Relaxed surfaces of WNiP2 (P63/mmc)

Miller indices refer to the conventional cell with roughly a = 3.3 Å, c = 11.2 Å. A slab's termination, or an adsorbate's site, needn't be the most stable one. Unless it was free, the lattice is the bulk crystal's, which may come from another functional.

A (10-14) slab (10 Ni, 20 P and 10 W atoms), relaxed in RPBE:
40
Lattice="3.367 0 0 0 16.2477 0 0 0 23.7213" pbc="T T F"
P 1.683 0.127 7.349
P 0 4.292 7.442
Ni 1.683 5.837 7.838
P 1.683 11.74 7.836
P 0 7.584 7.909
W 0 1.844 8.018
W 0 9.997 7.974
Ni 1.683 14.046 8.017
P 0 14.397 9.414
P 1.683 2.383 9.655
Ni 0 4.019 9.791
W 1.683 7.995 9.816
Ni 0 12.136 9.808
W 1.683 16.16 9.869
P 1.683 5.564 10.046
P 0 9.828 10.28
P 1.683 12.251 11.413
P 0 0.239 11.657
W 0 5.924 11.839
Ni 1.683 1.844 11.861
Ni 1.683 9.968 11.861
W 0 14.013 11.882
P 0 3.45 12.065
P 1.683 7.686 12.309
P 0 10.109 13.441
P 1.683 14.372 13.675
W 1.683 3.777 13.852
Ni 0 7.8 13.913
W 1.683 11.942 13.906
Ni 0 15.918 13.93
P 1.683 1.306 14.067
P 0 5.539 14.307
W 0 1.845 15.704
Ni 1.683 5.89 15.704
W 0 9.94 15.747
P 0 12.353 15.812
P 1.683 8.196 15.885
Ni 1.683 14.099 15.883
P 0 15.644 16.279
P 1.683 3.561 16.372

A (10-14) slab with H2O added as an adsorbate (2 H, 20 Ni, 1 O, 40 P and 20 W atoms), relaxed in RPBE with the first 44 atoms held:
83
Lattice="6.7339 0 0 0 16.2477 0 0 0 23.7213" pbc="T T F"
P 1.683 0.127 6.099
P 5.05 0.127 6.099
P 0 4.292 6.192
P 3.367 4.292 6.192
Ni 1.683 5.837 6.588
Ni 5.05 5.837 6.588
P 1.683 11.74 6.586
P 5.05 11.74 6.586
P 0 7.584 6.659
P 3.367 7.584 6.659
W 0 9.997 6.724
W 3.367 9.997 6.724
W 0 1.844 6.768
W 3.367 1.844 6.768
Ni 1.683 14.046 6.767
Ni 5.05 14.046 6.767
P 0 14.397 8.164
P 3.367 14.397 8.164
P 1.683 2.383 8.405
P 5.05 2.383 8.405
Ni 0 4.019 8.541
Ni 3.367 4.019 8.541
W 1.683 7.995 8.566
W 5.05 7.995 8.566
Ni 0 12.136 8.558
Ni 3.367 12.136 8.558
W 1.683 16.16 8.619
W 5.05 16.16 8.619
P 1.683 5.564 8.796
P 5.05 5.564 8.796
P 0 9.828 9.03
P 3.367 9.828 9.03
P 1.683 12.251 10.163
P 5.05 12.251 10.163
P 0 0.239 10.407
P 3.367 0.239 10.407
Ni 1.683 1.844 10.611
Ni 5.05 1.844 10.611
W 0 5.924 10.589
W 3.367 5.924 10.589
Ni 1.683 9.968 10.611
Ni 5.05 9.968 10.611
W 0 14.013 10.632
W 3.367 14.013 10.632
P 0 3.45 10.814
P 3.367 3.452 10.819
P 5.058 7.675 11.038
P 1.684 7.693 11.082
P 3.356 10.106 12.166
P 6.727 10.125 12.204
P 1.682 14.358 12.429
P 5.05 14.364 12.426
W 1.679 3.778 12.599
W 5.055 3.775 12.603
Ni 3.463 7.798 12.66
Ni 6.662 7.827 12.689
W 1.676 11.92 12.654
W 5.045 11.93 12.671
Ni 0.007 15.91 12.678
Ni 3.363 15.909 12.681
P 1.684 1.307 12.815
P 5.051 1.3 12.811
P 3.368 5.536 13.062
P 6.732 5.545 13.061
W 3.372 1.829 14.454
W 6.731 1.829 14.454
Ni 1.684 5.787 14.495
Ni 5.047 5.901 14.456
P 5.011 8.225 14.523
W 0.282 9.914 14.543
W 3.102 9.895 14.456
P 0.028 12.359 14.537
P 3.349 12.301 14.591
Ni 1.703 14.097 14.647
Ni 5.033 14.096 14.635
P 1.691 8 14.828
P 6.731 15.63 15.026
P 3.372 15.652 15.041
P 1.682 3.526 15.13
P 5.054 3.548 15.121
O 6.369 10.031 16.796
H 5.637 9.398 16.937
H 5.998 10.916 16.968

A (10-14) slab with NH3 added as an adsorbate (3 H, 1 N, 20 Ni, 40 P and 20 W atoms), relaxed in RPBE with the first 44 atoms held:
84
Lattice="6.7339 0 0 0 16.2477 0 0 0 23.7213" pbc="T T F"
P 1.683 0.127 6.099
P 5.05 0.127 6.099
P 0 4.292 6.192
P 3.367 4.292 6.192
Ni 1.683 5.837 6.588
Ni 5.05 5.837 6.588
P 1.683 11.74 6.586
P 5.05 11.74 6.586
P 0 7.584 6.659
P 3.367 7.584 6.659
W 0 9.997 6.724
W 3.367 9.997 6.724
W 0 1.844 6.768
W 3.367 1.844 6.768
Ni 1.683 14.046 6.767
Ni 5.05 14.046 6.767
P 0 14.397 8.164
P 3.367 14.397 8.164
P 1.683 2.383 8.405
P 5.05 2.383 8.405
Ni 0 4.019 8.541
Ni 3.367 4.019 8.541
W 1.683 7.995 8.566
W 5.05 7.995 8.566
Ni 0 12.136 8.558
Ni 3.367 12.136 8.558
W 1.683 16.16 8.619
W 5.05 16.16 8.619
P 1.683 5.564 8.796
P 5.05 5.564 8.796
P 0 9.828 9.03
P 3.367 9.828 9.03
P 1.683 12.251 10.163
P 5.05 12.251 10.163
P 0 0.239 10.407
P 3.367 0.239 10.407
Ni 1.683 1.844 10.611
Ni 5.05 1.844 10.611
W 0 5.924 10.589
W 3.367 5.924 10.589
Ni 1.683 9.968 10.611
Ni 5.05 9.968 10.611
W 0 14.013 10.632
W 3.367 14.013 10.632
P 0 3.442 10.804
P 3.367 3.455 10.83
P 1.684 7.684 11.057
P 5.05 7.684 11.057
P 0 10.113 12.197
P 3.367 10.103 12.192
P 1.68 14.374 12.42
P 5.054 14.375 12.42
W 1.659 3.768 12.604
W 5.075 3.768 12.604
Ni 0.001 7.807 12.658
Ni 3.366 7.795 12.662
W 1.681 11.939 12.654
W 5.053 11.939 12.654
Ni 3.367 15.92 12.685
Ni 0 15.956 12.671
P 1.69 1.315 12.846
P 5.043 1.315 12.846
P 3.367 5.522 13.037
P 0 5.549 13.055
Ni 1.694 5.91 14.429
Ni 5.039 5.909 14.429
W 0 1.836 14.54
W 3.366 1.847 14.478
W 3.368 9.926 14.498
W 6.733 9.932 14.506
P 1.682 8.197 14.641
P 5.052 8.195 14.644
P 3.368 12.325 14.566
P 6.733 12.351 14.562
Ni 1.735 14.064 14.63
Ni 5 14.064 14.63
P 0.001 15.504 14.925
P 1.703 3.607 15.104
P 5.03 3.606 15.103
P 3.367 15.66 15.051
N 6.729 1.67 16.849
H 0.824 1.165 17.17
H 5.908 1.151 17.166
H 6.719 2.592 17.292

A (10-14) slab with NH3 added as an adsorbate (3 H, 1 N, 20 Ni, 40 P and 20 W atoms), relaxed in RPBE with the first 44 atoms held:
84
Lattice="6.7339 0 0 0 16.2477 0 0 0 23.7213" pbc="T T F"
P 1.683 0.127 6.099
P 5.05 0.127 6.099
P 0 4.292 6.192
P 3.367 4.292 6.192
Ni 1.683 5.837 6.588
Ni 5.05 5.837 6.588
P 1.683 11.74 6.586
P 5.05 11.74 6.586
P 0 7.584 6.659
P 3.367 7.584 6.659
W 0 9.997 6.724
W 3.367 9.997 6.724
W 0 1.844 6.768
W 3.367 1.844 6.768
Ni 1.683 14.046 6.767
Ni 5.05 14.046 6.767
P 0 14.397 8.164
P 3.367 14.397 8.164
P 1.683 2.383 8.405
P 5.05 2.383 8.405
Ni 0 4.019 8.541
Ni 3.367 4.019 8.541
W 1.683 7.995 8.566
W 5.05 7.995 8.566
Ni 0 12.136 8.558
Ni 3.367 12.136 8.558
W 1.683 16.16 8.619
W 5.05 16.16 8.619
P 1.683 5.564 8.796
P 5.05 5.564 8.796
P 0 9.828 9.03
P 3.367 9.828 9.03
P 1.683 12.251 10.163
P 5.05 12.251 10.163
P 0 0.239 10.407
P 3.367 0.239 10.407
Ni 1.683 1.844 10.611
Ni 5.05 1.844 10.611
W 0 5.924 10.589
W 3.367 5.924 10.589
Ni 1.683 9.968 10.611
Ni 5.05 9.968 10.611
W 0 14.013 10.632
W 3.367 14.013 10.632
P 3.368 3.461 10.831
P 6.73 3.46 10.827
P 5.05 7.674 11.012
P 1.684 7.693 11.065
P 0.014 10.128 12.167
P 3.355 10.124 12.167
P 1.684 14.36 12.428
P 5.051 14.358 12.428
W 1.677 3.799 12.606
W 5.053 3.81 12.623
Ni 3.452 7.824 12.612
Ni 6.651 7.829 12.606
W 1.685 11.935 12.655
W 5.05 11.925 12.67
Ni 0.001 15.901 12.675
Ni 3.367 15.901 12.676
P 1.685 1.309 12.798
P 5.051 1.313 12.813
P 3.373 5.571 13.095
P 6.719 5.58 13.104
P 5.058 8.311 14.353
W 0.016 1.783 14.459
W 3.354 1.784 14.461
Ni 1.679 5.804 14.514
W 0.242 9.901 14.464
W 3.132 9.898 14.463
P 0.011 12.306 14.587
P 3.357 12.303 14.588
Ni 1.686 14.061 14.647
Ni 5.051 14.065 14.638
Ni 5.044 5.776 14.677
P 1.683 8.03 14.917
P 0.007 15.612 15.03
P 3.363 15.614 15.031
P 5.055 3.427 15.1
P 1.683 3.51 15.13
N 4.884 6.245 16.662
H 4.128 6.92 16.803
H 5.75 6.682 16.987
H 4.7 5.428 17.247
